Relaxed point defects in TlPt2Se3 (P-3m1)

Each is one defect in a periodic cell, named by the atoms that it adds and removes. Nearby atoms may have rearranged, and its site needn't be the most stable one. Unless it was free, the lattice is the bulk crystal's, which may come from another functional.

Se in place of one Tl atom (Pt16Se25Tl7, charge -3), relaxed in r2SCAN:
48
Lattice="7.4654 0 -6.0186 7.4654 0 6.0186 0 -12.9304 0" pbc="T T T"
Pt 7.459 -12.903 -5.982
Pt 7.459 -6.437 -5.865
Se 7.461 -2.156 -4.728
Se 7.487 -8.612 -3.494
Tl 3.626 -10.726 -2.068
Tl 11.266 -10.723 -2.069
Tl 7.459 -4.32 -2.139
Se 7.463 -10.663 -1.538
Se 5.624 -7.557 -1.464
Se 9.284 -7.558 -1.469
Se 1.874 -1.087 -1.251
Se 5.572 -1.142 -1.273
Se 9.351 -1.134 -1.261
Se 1.763 -7.536 -1.165
Se 13.147 -7.531 -1.16
Se 3.684 -4.275 -1.235
Se 11.229 -4.268 -1.225
Se 13.036 -1.082 -1.24
Pt 5.634 -9.674 -0.166
Pt 9.279 -9.668 -0.16
Pt 7.455 -6.499 -0.15
Pt 7.457 -0.006 -0.072
Pt 11.177 -12.926 -0.016
Pt 3.727 -6.473 -0.006
Pt 11.189 -6.468 0.004
Pt 5.597 -3.273 -0.011
Pt 9.318 -3.266 0.001
Pt 1.861 -3.211 0.049
Pt 3.737 -0.005 -0.031
Pt 1.867 -9.685 0.054
Pt 13.037 -9.682 0.056
Pt 13.057 -3.209 0.052
Se 5.612 -11.789 1.127
Se 9.295 -11.78 1.138
Se 3.816 -8.662 1.173
Se 11.093 -8.653 1.183
Se 5.655 -5.449 1.183
Se 9.253 -5.45 1.182
Se 1.939 -11.837 1.268
Se 12.984 -11.833 1.277
Se 7.452 -2.316 1.331
Se 1.818 -5.297 1.387
Se 13.107 -5.288 1.394
Tl 7.455 -8.613 1.976
Tl 3.774 -2.155 2.054
Tl 11.156 -2.149 2.056
Tl 7.453 -4.383 4.014
Se 7.45 -10.695 4.853

Se in place of one Pt atom (Pt15Se25Tl8, charge +2), loosely relaxed in r2SCAN:
48
Lattice="7.4654 0 -6.0186 7.4654 0 6.0186 0 -12.9304 0" pbc="T T T"
Se 7.458 -2.258 -4.646
Tl 7.459 -8.593 -3.93
Tl 3.79 -10.792 -2.103
Tl 11.132 -10.785 -2.108
Tl 7.46 -4.267 -2.061
Se 1.83 -7.562 -1.265
Se 13.103 -7.554 -1.275
Se 5.623 -7.547 -1.26
Se 9.304 -7.546 -1.264
Se 1.958 -1.157 -1.307
Se 12.976 -1.151 -1.315
Se 9.37 -1.097 -1.254
Se 7.463 -10.747 -1.241
Se 3.704 -4.274 -1.208
Se 11.219 -4.272 -1.222
Se 5.557 -1.1 -1.246
Pt 13.068 -9.72 -0.063
Pt 1.862 -9.721 -0.046
Pt 5.586 -9.695 -0.011
Pt 9.344 -9.693 -0.016
Pt -0.001 -6.469 0
Pt 3.72 -6.471 0.006
Pt 7.465 -6.47 0
Pt 11.208 -6.468 -0.004
Pt 5.582 -3.243 0.015
Pt 9.344 -3.24 0.01
Pt 13.064 -3.215 0.045
Se 0 -0.004 -0.001
Pt 3.713 -0.008 0.005
Pt 7.463 -0.004 0.001
Pt 11.215 -0.004 -0.006
Pt 1.862 -3.214 0.06
Se 9.373 -11.837 1.243
Se 3.709 -8.669 1.222
Se 11.225 -8.665 1.208
Se 7.466 -2.192 1.241
Se 1.954 -11.785 1.312
Se 5.555 -11.839 1.25
Se 12.97 -11.78 1.301
Se 1.826 -5.38 1.273
Se 5.625 -5.39 1.262
Se 9.305 -5.389 1.259
Se 13.099 -5.374 1.263
Tl 7.469 -8.672 2.061
Tl 3.794 -2.153 2.108
Tl 11.137 -2.145 2.104
Tl 7.467 -4.344 3.931
Se 7.47 -10.68 4.644

Se in place of one Pt atom (Pt15Se25Tl8, charge +1, atomic moments summing to 0.8 μB), relaxed in r2SCAN:
48
Lattice="7.4654 0 -6.0186 7.4654 0 6.0186 0 -12.9304 0" pbc="T T T"
Se 7.459 -2.266 -4.63
Tl 7.464 -8.618 -3.949
Tl 3.753 -10.792 -2.098
Tl 11.169 -10.782 -2.105
Tl 7.46 -4.297 -2.066
Se 1.834 -7.551 -1.27
Se 5.626 -7.554 -1.261
Se 9.301 -7.552 -1.268
Se 13.099 -7.543 -1.281
Se 1.972 -1.171 -1.307
Se 12.964 -1.16 -1.317
Se 9.367 -1.097 -1.254
Se 7.46 -10.746 -1.242
Se 3.709 -4.277 -1.209
Se 11.215 -4.274 -1.224
Se 5.562 -1.102 -1.246
Pt 13.07 -9.701 -0.065
Pt 1.86 -9.705 -0.048
Pt 5.586 -9.7 -0.008
Pt 9.34 -9.696 -0.018
Pt -0.001 -6.469 0
Pt 3.726 -6.47 0.006
Pt 7.464 -6.469 -0.001
Pt 11.203 -6.467 -0.007
Pt 5.588 -3.242 0.017
Pt 9.342 -3.238 0.008
Pt 13.066 -3.232 0.047
Pt 3.725 -0.007 0.005
Pt 7.464 -0.003 0
Pt 11.204 0.001 -0.007
Pt 1.859 -3.236 0.063
Se 9.368 -11.835 1.245
Se 3.712 -8.664 1.223
Se 11.22 -8.661 1.207
Se 7.468 -2.191 1.24
Se 1.964 -11.777 1.315
Se 5.561 -11.841 1.253
Se 12.958 -11.766 1.305
Se 1.83 -5.394 1.28
Se 5.628 -5.386 1.267
Se 9.302 -5.384 1.26
Se 13.094 -5.385 1.269
Tl 7.468 -8.64 2.065
Tl 3.76 -2.155 2.104
Tl 11.175 -2.144 2.097
Tl 7.464 -4.319 3.948
Se 7.47 -10.67 4.627
Se 7.464 -0.003 6.017

One interstitial Tl atom (Pt36Se54Tl19, charge +3), relaxed in r2SCAN:
109
Lattice="11.1981 -6.4652 6.0186 -11.1981 -6.4652 6.0186 0 -12.9304 -6.0186" pbc="T T T"
Tl -3.739 -15.094 -3.986
Tl 3.763 -15.112 -3.964
Tl 0 -8.575 -3.969
Tl 0.001 -12.929 -3.01
Se -3.688 -17.181 -1.218
Se 3.678 -17.187 -1.209
Se -5.524 -14.005 -1.226
Se 5.537 -13.992 -1.198
Se -1.845 -7.614 -1.217
Se 1.854 -7.605 -1.195
Se 1.896 -14.036 -0.962
Se -0.007 -10.737 -0.966
Se -1.876 -14.014 -0.936
Pt 0.001 -19.412 0.041
Pt -5.597 -16.163 -0.004
Pt 5.6 -16.163 -0.006
Pt -5.609 -9.69 0.03
Pt 5.613 -9.69 0.014
Pt 0.001 -6.464 -0.005
Pt -1.833 -16.219 0.128
Pt 1.838 -16.223 0.146
Pt -3.766 -12.874 0.119
Pt 3.77 -12.882 0.135
Pt -1.926 -9.688 0.141
Pt 1.923 -9.691 0.141
Pt 0.005 -12.928 0.322
Se -9.32 -18.31 0.937
Se 9.305 -18.288 0.961
Se 0.009 -2.193 0.966
Se -5.669 -18.318 1.225
Se 5.663 -18.331 1.194
Se -7.504 -15.146 1.215
Se 7.52 -15.14 1.203
Se -1.85 -5.325 1.191
Se 1.845 -5.316 1.215
Se -1.85 -18.365 1.308
Se 1.842 -18.36 1.343
Se -5.635 -11.816 1.298
Se 5.627 -11.796 1.322
Se -3.78 -8.619 1.332
Se 3.796 -8.63 1.323
Se 1.964 -11.799 1.441
Se 0.005 -15.211 1.476
Se -1.976 -11.784 1.468
Tl 0.021 -21.564 2.054
Tl -3.772 -15.1 2.138
Tl 3.817 -15.1 2.138
Tl -7.457 -8.597 2.053
Tl 0.025 -8.537 2.143
Tl -7.456 -17.231 3.987
Tl -0.017 -17.224 3.964
Tl 7.439 -17.215 3.965
Tl -3.735 -10.797 3.967
Tl 3.689 -10.801 3.97
Tl -0.001 -4.352 3.969
Se -0.001 -23.579 4.542
Se -9.218 -7.61 4.552
Se 9.237 -7.595 4.577
Se -1.839 -20.429 4.674
Se 1.853 -20.426 4.711
Se -3.747 -17.193 4.746
Se 1.903 -14.038 4.749
Se -7.414 -10.775 4.688
Se 7.403 -10.764 4.698
Se -5.56 -7.579 4.723
Se 5.574 -7.601 4.699
Se 3.743 -17.196 4.756
Se -5.56 -14.038 4.755
Se -1.884 -14.018 4.774
Se 5.575 -14.029 4.79
Se -0.008 -10.724 4.764
Se -1.826 -7.56 4.771
Se 1.837 -7.55 4.8
Pt -1.836 -22.567 5.87
Pt 1.835 -22.571 5.892
Pt -9.269 -9.707 5.878
Pt 9.279 -9.703 5.877
Pt -7.428 -6.521 5.903
Pt 7.432 -6.513 5.884
Pt -3.725 -19.382 6.005
Pt 0.001 -19.378 5.977
Pt 3.726 -19.383 6.011
Pt -1.868 -16.161 6.01
Pt 1.875 -16.166 6.014
Pt -7.448 -12.932 6.017
Pt -3.723 -12.929 6.017
Pt 0.002 -12.931 6.016
Pt 3.727 -12.932 6.02
Pt 7.448 -12.928 6.021
Pt -5.584 -9.706 5.992
Pt -1.872 -9.696 6.025
Pt 1.869 -9.7 6.027
Pt 5.585 -9.706 6.008
Pt -3.722 -6.477 6.027
Pt 3.727 -6.479 6.031
Se -1.835 -18.312 7.237
Se -5.572 -11.833 7.248
Se 1.829 -18.302 7.268
Se 0.01 -15.136 7.271
Se -1.898 -11.825 7.287
Se 1.886 -11.844 7.261
Se 5.562 -11.823 7.285
Se -3.738 -8.664 7.284
Se 3.747 -8.668 7.293
Tl -3.687 -15.061 8.069
Tl -0.023 -17.319 9.891
Tl -3.811 -10.763 9.896
Tl 3.773 -10.76 9.899
Pt -0.002 -12.931 11.716

One Pt vacancy (Pt35Se54Tl18, charge -4), relaxed in r2SCAN:
107
Lattice="11.1981 -6.4652 6.0186 -11.1981 -6.4652 6.0186 0 -12.9304 -6.0186" pbc="T T T"
Tl -3.613 -15.013 -4.003
Tl 3.66 -15.026 -3.97
Tl 0.014 -8.712 -3.973
Se -3.726 -17.196 -1.288
Se 3.719 -17.204 -1.28
Se -5.557 -14.026 -1.289
Se -1.882 -14.016 -1.261
Se 1.898 -14.04 -1.287
Se 5.58 -14.015 -1.256
Se -0.014 -10.731 -1.284
Se -1.842 -7.57 -1.275
Se 1.851 -7.554 -1.251
Pt -3.721 -19.39 -0.001
Pt -5.584 -16.156 -0.022
Pt -1.861 -16.159 -0.016
Pt 1.871 -16.163 0.002
Pt 5.601 -16.169 -0.031
Pt -7.453 -12.923 -0.004
Pt -3.727 -12.925 -0.017
Pt 0.004 -12.93 -0.01
Pt 3.729 -12.932 -0.021
Pt 7.461 -12.925 -0.002
Pt -5.599 -9.697 -0.002
Pt -1.869 -9.694 0.002
Pt 1.863 -9.699 -0.019
Pt -0.004 -6.458 -0.024
Pt 1.875 -3.253 0.004
Pt -7.448 -19.376 0.056
Pt -9.306 -16.154 0.052
Se -1.829 -18.294 1.231
Se 5.625 -18.308 1.212
Se -5.561 -11.832 1.229
Se 1.891 -11.839 1.225
Se -1.847 -5.372 1.217
Se -5.593 -18.257 1.285
Se 1.821 -18.291 1.27
Se 9.181 -18.252 1.3
Se -7.409 -15.112 1.282
Se 0.007 -15.129 1.263
Se 7.449 -15.126 1.256
Se -1.897 -11.827 1.264
Se 5.547 -11.822 1.256
Se -3.735 -8.674 1.273
Se 3.733 -8.681 1.258
Se 1.828 -5.385 1.263
Se -0.022 -2.315 1.305
Se -9.264 -18.276 1.352
Tl -3.71 -15.069 2.051
Tl 3.757 -15.084 2.051
Tl 0.009 -8.601 2.053
Tl -0.012 -21.619 2.186
Tl -7.528 -8.599 2.186
Tl 7.528 -8.585 2.209
Tl -7.527 -17.276 3.807
Tl 7.529 -17.261 3.831
Tl 0.012 -4.241 3.832
Tl -0.009 -17.258 3.964
Tl -3.757 -10.776 3.966
Tl 3.711 -10.791 3.966
Se 0.023 -23.544 4.711
Se 3.735 -17.186 4.744
Se 7.41 -10.748 4.734
Se -9.18 -7.608 4.716
Se -1.821 -7.569 4.748
Se 5.593 -7.603 4.733
Se 9.264 -7.584 4.664
Se -1.827 -20.474 4.754
Se 1.847 -20.487 4.799
Se -3.733 -17.179 4.758
Se -5.547 -14.037 4.76
Se -1.89 -14.021 4.791
Se 1.897 -14.033 4.753
Se 5.562 -14.028 4.787
Se -7.449 -10.734 4.76
Se -0.007 -10.731 4.754
Se -5.624 -7.552 4.805
Se 1.83 -7.566 4.787
Pt -1.875 -22.607 6.013
Pt 0.004 -19.401 6.042
Pt -5.599 -16.162 6.017
Pt -1.863 -16.161 6.035
Pt 1.869 -16.166 6.015
Pt -7.46 -12.935 6.018
Pt -3.729 -12.928 6.037
Pt -0.003 -12.929 6.027
Pt 3.727 -12.936 6.034
Pt 7.454 -12.937 6.02
Pt -5.601 -9.691 6.048
Pt -1.871 -9.697 6.016
Pt 1.861 -9.701 6.033
Pt 5.585 -9.705 6.039
Pt 9.307 -9.705 5.964
Pt 0 -6.465 6.018
Pt 3.721 -6.47 6.018
Pt 7.449 -6.483 5.96
Se -1.851 -18.306 7.268
Se 1.844 -18.29 7.291
Se 0.014 -15.13 7.301
Se -5.58 -11.845 7.273
Se -1.898 -11.82 7.304
Se 1.882 -11.845 7.278
Se 5.558 -11.835 7.305
Se -3.719 -8.655 7.298
Se 3.727 -8.664 7.305
Tl -0.013 -17.147 9.989
Tl -3.66 -10.834 9.987
Tl 3.615 -10.847 10.019
